Relaxed structures: Cmcm NiB(010) on Fm-3m GeTe(100)

2 cells of NiB(010) on 1 of GeTe(100), with [101] along [011]; the film is strained by +2.2% and +0.4% in the plane and −0.8% along its normal. The learned potential PET-MAD placed the film on the substrate, for up to three pairs of terminations. DFT then relaxed up to 6 Å on each side of the interface, with the rest of the substrate held and the rest of the film rigid, and the same atoms of each slab alone.

The interface (12 B, 8 Ge, 12 Ni and 8 Te atoms), relaxed in r2SCAN+rVV10:
40
Lattice="4.2036 0 0 0 4.2036 0 0 0 46.08" pbc="T T F"
Te 0.001 4.084 6.823
Ge 2.103 2.269 6.995
Ge 4.2 0.091 9.658
Te 2.103 2.001 9.777
Te 0 0 12.8
Ge 2.102 2.102 12.8
Ge 0 0 15.772
Te 2.102 2.102 15.772
Te 0 0 18.744
Ge 2.102 2.102 18.744
Ge 0 0 21.717
Te 2.102 2.102 21.717
Ge 1.894 2.1 24.611
Te 0.013 4.2 24.665
Te 2.093 2.088 27.519
Ge 3.915 0.01 27.785
Ni 2.14 2.121 30.108
Ni 0.025 4.196 30.17
B 2.149 0.007 30.629
B 0.041 2.1 30.63
B 1.102 1.061 31.584
B 3.185 3.145 31.603
Ni 3.186 1.063 32.198
Ni 1.097 3.153 32.196
Ni 1.094 1.057 33.669
Ni 3.193 3.155 33.672
B 3.193 1.055 34.249
B 1.09 3.158 34.248
B 0.041 0.005 35.232
B 2.143 2.107 35.232
Ni 2.14 0.004 35.788
Ni 0.038 2.106 35.788
Ni 0.039 0.005 37.263
Ni 2.14 2.106 37.263
B 2.144 0.008 37.87
B 0.042 2.11 37.87
B 1.093 1.058 38.881
B 3.195 3.16 38.881
Ni 3.196 1.061 39.277
Ni 1.095 3.163 39.277

The strained slab of Cmcm NiB(010) alone (12 B and 12 Ni atoms), relaxed in r2SCAN+rVV10:
24
Lattice="4.2036 0 0 0 4.2036 0 0 0 22.4" pbc="T T F"
Ni 0.05 0.006 6.664
Ni 2.152 2.108 6.664
B 2.152 0.006 7.04
B 0.05 2.108 7.04
B 1.101 1.057 8.056
B 3.203 3.159 8.056
Ni 3.203 1.057 8.67
Ni 1.101 3.159 8.67
Ni 1.101 1.057 10.136
Ni 3.203 3.159 10.136
B 3.203 1.057 10.713
B 1.101 3.158 10.713
B 0.051 0.006 11.694
B 2.152 2.108 11.694
Ni 2.15 0.005 12.251
Ni 0.048 2.107 12.251
Ni 0.048 0.006 13.726
Ni 2.15 2.108 13.726
B 2.154 0.009 14.332
B 0.052 2.111 14.332
B 1.102 1.059 15.343
B 3.204 3.161 15.343
Ni 3.206 1.063 15.739
Ni 1.104 3.164 15.739
